Relaxed structures: Fm-3m ThN(100) on I4/mcm Ba3TiS5(001)

5 cells of ThN(100) on 1 of Ba3TiS5(001), with [031] along [100]; the film is strained by +3.3% and +3.3% in the plane and −1.9% along its normal. The learned potential PET-MAD placed the film on the substrate, for up to three pairs of terminations. DFT then relaxed up to 6 Å on each side of the interface, with the rest of the substrate held and the rest of the film rigid, and the same atoms of each slab alone.

The interface (18 Ba, 25 N, 30 S, 25 Th and 6 Ti atoms), relaxed in r2SCAN+rVV10:
104
Lattice="8.4275 0 0 0 8.4275 0 0 0 48" pbc="T T F"
S 3.976 4.101 6.582
Ba 3.47 6.873 6.858
Ba 1.348 3.05 6.97
S 2.66 0.915 8.722
S 1.265 5.568 8.763
S 7.304 2.8 8.909
S 5.559 7.115 8.973
Ti 0.041 4.239 10.15
Ba 4.325 4.189 10.173
Ti 4.16 8.4 10.156
Ba 8.389 0.002 10.462
S 5.363 1.309 11.515
S 1.359 3.022 11.516
S 7.19 5.414 11.585
S 2.994 7.146 11.596
S 0 0 13.65
Ba 2.854 1.36 13.65
Ba 7.067 2.854 13.65
S 4.214 4.214 13.65
Ba 1.36 5.574 13.65
Ba 5.574 7.067 13.65
S 5.47 1.257 15.758
S 1.257 2.957 15.758
S 7.171 5.47 15.758
S 2.957 7.171 15.758
Ba 0 0 17.117
Ti 4.214 0 17.117
Ti 0 4.214 17.117
Ba 4.214 4.214 17.117
S 2.957 1.257 18.477
S 7.171 2.957 18.477
S 1.257 5.47 18.477
S 5.47 7.171 18.477
S 0 0 20.584
Ba 5.574 1.36 20.584
Ba 1.36 2.854 20.584
S 4.214 4.214 20.584
Ba 7.067 5.574 20.584
Ba 2.854 7.067 20.584
S 2.944 1.241 22.66
S 7.255 2.96 22.709
S 1.269 5.467 22.666
S 5.396 7.172 22.719
Ba 4.276 4.174 23.77
Ba 8.373 8.386 23.787
Ti 4.147 0.021 24.123
Ti 0.074 4.231 24.121
S 5.407 1.412 25.338
S 7.248 5.595 25.362
S 1.536 3.144 25.496
S 2.698 7.36 25.521
Ba 3.213 1.357 27.49
Ba 1.103 5.534 27.482
S 2.403 3.585 29.406
Th 0.64 2.726 31.573
Th 4.143 4.437 31.565
Th 2.365 7.794 31.602
Th 5.724 1.001 31.67
N 6.582 3.628 31.712
Th 7.432 6.135 31.674
N 0.029 0.395 31.781
N 3.444 1.542 31.835
N 1.289 5.601 31.848
N 4.761 6.83 31.753
N 5.722 1.083 34.004
N 0.658 2.726 33.961
N 4.103 4.443 33.956
N 7.452 6.079 34.024
N 2.373 7.796 34.013
Th 8.247 0.224 34.19
Th 3.21 1.927 34.166
Th 6.591 3.582 34.191
Th 1.55 5.241 34.169
Th 4.929 6.941 34.196
N 8.277 0.207 36.675
Th 5.749 1.05 36.675
N 3.22 1.892 36.675
Th 0.692 2.735 36.675
N 6.591 3.578 36.675
Th 4.063 4.42 36.675
N 1.535 5.263 36.675
Th 7.434 6.106 36.675
N 4.906 6.949 36.675
Th 2.378 7.791 36.675
Th 8.279 0.201 39.129
Th 3.223 1.887 39.129
Th 6.593 3.572 39.129
Th 1.537 5.258 39.129
Th 4.908 6.943 39.129
N 5.756 1.059 39.272
N 0.7 2.744 39.272
N 4.071 4.43 39.272
N 7.442 6.115 39.272
N 2.385 7.801 39.272
N 8.317 0.376 41.531
N 3.26 2.061 41.531
N 6.631 3.747 41.531
N 1.575 5.432 41.531
N 4.946 7.118 41.531
Th 5.75 1.007 41.592
Th 0.693 2.693 41.592
Th 4.064 4.378 41.592
Th 7.435 6.064 41.592
Th 2.379 7.749 41.592

The strained slab of Fm-3m ThN(100) alone (25 N and 25 Th atoms), relaxed in r2SCAN+rVV10:
50
Lattice="8.4275 0 0 0 8.4275 0 0 0 23.04" pbc="T T F"
N 4.992 7.106 6.44
Th 5.763 1.048 6.534
N 3.237 1.891 6.513
Th 0.718 2.8 6.51
N 1.602 5.075 6.526
Th 7.402 6.162 6.512
N 8.073 0.174 6.602
N 6.796 3.637 6.579
Th 4.025 4.432 6.563
Th 2.549 7.816 6.559
N 0.702 2.752 8.85
N 5.798 1.097 8.896
N 4.089 4.417 8.94
N 7.472 6.136 8.856
N 2.369 7.822 8.926
Th 8.319 0.22 9.042
Th 3.25 1.904 9.044
Th 6.591 3.613 9.035
Th 1.581 5.303 9.033
Th 4.907 6.951 9.035
N 8.298 0.221 11.522
Th 5.77 1.064 11.522
N 3.241 1.907 11.522
Th 0.713 2.75 11.522
N 6.612 3.592 11.522
Th 4.084 4.435 11.522
N 1.556 5.278 11.522
Th 7.455 6.121 11.522
N 4.927 6.963 11.522
Th 2.399 7.806 11.522
Th 8.3 0.216 13.977
Th 3.244 1.901 13.977
Th 6.614 3.587 13.977
Th 1.558 5.272 13.977
Th 4.929 6.958 13.977
N 5.777 1.074 14.12
N 0.721 2.759 14.12
N 4.092 4.445 14.12
N 7.463 6.13 14.12
N 2.406 7.816 14.12
N 8.338 0.391 16.379
Th 5.771 1.022 16.44
N 3.281 2.076 16.379
Th 0.714 2.708 16.44
N 6.652 3.762 16.379
Th 4.085 4.393 16.44
N 1.596 5.447 16.379
Th 7.456 6.079 16.44
N 4.967 7.133 16.379
Th 2.4 7.764 16.44
